Relaxed structures from a DFT study of gaseous SnMe3(Me-amd); name: (N,N'-dimethylacetamidinato)trimethyltin

They can include metastable forms and fragments. An ion may have rearranged or come apart. Learned potentials proposed many of the starting structures.

The neutral form of SnMe3(Me-amd) (7 C, 18 H, 2 N and 1 Sn atoms, singlet), relaxed in ωB97X-D3(BJ):
28
pbc="F F F"
Sn 0.976 0.914 0.411
C 2.7 -0.298 0.143
H 3.566 0.111 0.685
H 2.49 -1.308 0.523
H 2.94 -0.376 -0.926
C 1.116 1.857 2.337
H 1.992 2.525 2.354
H 1.243 1.117 3.142
H 0.225 2.464 2.557
C 0.638 2.428 -1.041
H -0.446 2.573 -1.161
H 1.092 3.383 -0.737
H 1.052 2.116 -2.009
C -1.552 -0.353 1.893
N -0.728 -0.244 0.71
C -0.984 -0.934 -0.437
C -2.182 -1.853 -0.479
N -0.151 -0.723 -1.399
C -0.282 -1.377 -2.684
H -1.139 0.299 2.676
H -2.596 -0.032 1.718
H -1.579 -1.379 2.303
H -3.104 -1.286 -0.281
H -2.1 -2.623 0.303
H -2.28 -2.351 -1.451
H -1.229 -1.128 -3.198
H -0.215 -2.479 -2.615
H 0.538 -1.044 -3.338

The cation of SnMe3(Me-amd) (7 C, 18 H, 2 N and 1 Sn atoms, charge +1, doublet), relaxed in ωB97X-D3(BJ):
28
pbc="F F F"
Sn 1.123 1.044 0.451
C 2.703 -0.319 0.154
H 3.624 0.07 0.611
H 2.461 -1.281 0.63
H 2.87 -0.482 -0.919
C 1.084 1.864 2.406
H 1.939 2.551 2.501
H 1.191 1.089 3.179
H 0.168 2.444 2.59
C 0.612 2.441 -1.044
H -0.476 2.599 -1.05
H 1.099 3.405 -0.837
H 0.928 2.077 -2.03
C -1.5 -0.329 1.845
N -0.686 -0.239 0.647
C -0.991 -0.943 -0.44
C -2.181 -1.857 -0.482
N -0.124 -0.721 -1.432
C -0.272 -1.385 -2.7
H -1.086 0.323 2.621
H -2.537 -0.021 1.631
H -1.524 -1.366 2.218
H -3.104 -1.289 -0.288
H -2.098 -2.626 0.301
H -2.281 -2.358 -1.45
H -1.247 -1.143 -3.161
H -0.227 -2.482 -2.579
H 0.533 -1.066 -3.374

The anion of SnMe3(Me-amd) (7 C, 18 H, 2 N and 1 Sn atoms, charge -1, doublet), relaxed in ωB97X-D3(BJ):
28
pbc="F F F"
Sn 1.509 0.063 -0.176
C 3.64 -0.707 0.001
H 4.288 0.137 0.301
H 3.702 -1.504 0.761
H 3.987 -1.108 -0.966
C 1.502 1.109 1.739
H 2.385 1.771 1.765
H 1.567 0.424 2.601
H 0.594 1.725 1.841
C 1.993 1.757 -1.459
H 1.228 2.545 -1.37
H 2.96 2.164 -1.114
H 2.097 1.485 -2.521
C -1.124 0.563 -1.952
N -0.798 0.264 -0.571
C -1.719 -0.503 0.052
C -1.4 -0.895 1.483
N -2.826 -0.879 -0.534
C -3.769 -1.662 0.232
H -0.323 1.17 -2.399
H -1.263 -0.352 -2.562
H -2.076 1.12 -2.025
H -0.48 -0.419 1.838
H -1.283 -1.989 1.564
H -2.224 -0.605 2.156
H -4.189 -1.125 1.11
H -3.352 -2.617 0.619
H -4.626 -1.93 -0.412

The neutral form of SnMe2(Me-amd) (6 C, 15 H, 2 N and 1 Sn atoms, doublet), relaxed in ωB97X-D3(BJ):
24
pbc="F F F"
Sn -0.563 0.067 -1.585
C -2.588 -0.177 -0.905
H -2.736 -1.182 -0.487
H -3.3 -0.022 -1.729
H -2.792 0.568 -0.119
C -0.483 2.037 -2.534
H 0.558 2.367 -2.662
H -1.02 2.759 -1.898
H -0.969 2.001 -3.52
C 0.803 1.901 0.824
N 0.468 0.645 0.198
C 0.765 -0.553 0.724
C 1.476 -0.665 2.047
N 0.375 -1.552 -0.018
C 0.558 -2.941 0.328
H 0.285 2.049 1.791
H 0.495 2.721 0.16
H 1.888 2.014 1.002
H 2.447 -0.149 1.997
H 0.884 -0.173 2.834
H 1.647 -1.71 2.335
H 0.041 -3.221 1.264
H 1.623 -3.221 0.429
H 0.136 -3.563 -0.476

The cation of SnMe2(Me-amd) (6 C, 15 H, 2 N and 1 Sn atoms, charge +1, singlet), relaxed in ωB97X-D3(BJ):
24
pbc="F F F"
Sn -0.897 0.394 -1.005
C -2.49 -0.9 -1.442
H -2.426 -1.786 -0.796
H -2.443 -1.207 -2.496
H -3.446 -0.385 -1.268
C -0.537 2.231 -1.951
H 0.366 2.687 -1.524
H -1.395 2.903 -1.802
H -0.397 2.075 -3.03
C -0.796 0.888 2.324
N -0.372 0.396 1.024
C 0.731 -0.322 0.807
C 1.67 -0.733 1.892
N 0.866 -0.618 -0.485
C 1.948 -1.394 -1.071
H -0.914 0.066 3.048
H -1.769 1.385 2.221
H -0.082 1.622 2.733
H 1.982 0.149 2.471
H 1.152 -1.415 2.585
H 2.559 -1.238 1.498
H 1.99 -2.412 -0.653
H 2.923 -0.903 -0.926
H 1.776 -1.483 -2.152

The anion of SnMe2(Me-amd) (6 C, 15 H, 2 N and 1 Sn atoms, charge -1, singlet), relaxed in ωB97X-D3(BJ):
24
pbc="F F F"
Sn -0.857 0.399 -2.032
C -2.574 0.069 -0.66
H -2.876 -0.989 -0.579
H -3.442 0.642 -1.037
H -2.325 0.444 0.348
C -1.054 2.598 -1.817
H -0.271 3.167 -2.346
H -1.054 2.897 -0.755
H -2.028 2.884 -2.255
C 1.556 1.372 -0.24
N 0.676 0.242 -0.457
C 0.823 -0.773 0.416
C -0.032 -2.003 0.164
N 1.659 -0.702 1.416
C 1.756 -1.836 2.307
H 1.328 1.905 0.703
H 1.459 2.082 -1.074
H 2.61 1.048 -0.16
H -0.84 -2.073 0.91
H -0.489 -1.99 -0.834
H 0.578 -2.916 0.249
H 2.161 -2.752 1.824
H 0.791 -2.128 2.775
H 2.445 -1.589 3.134
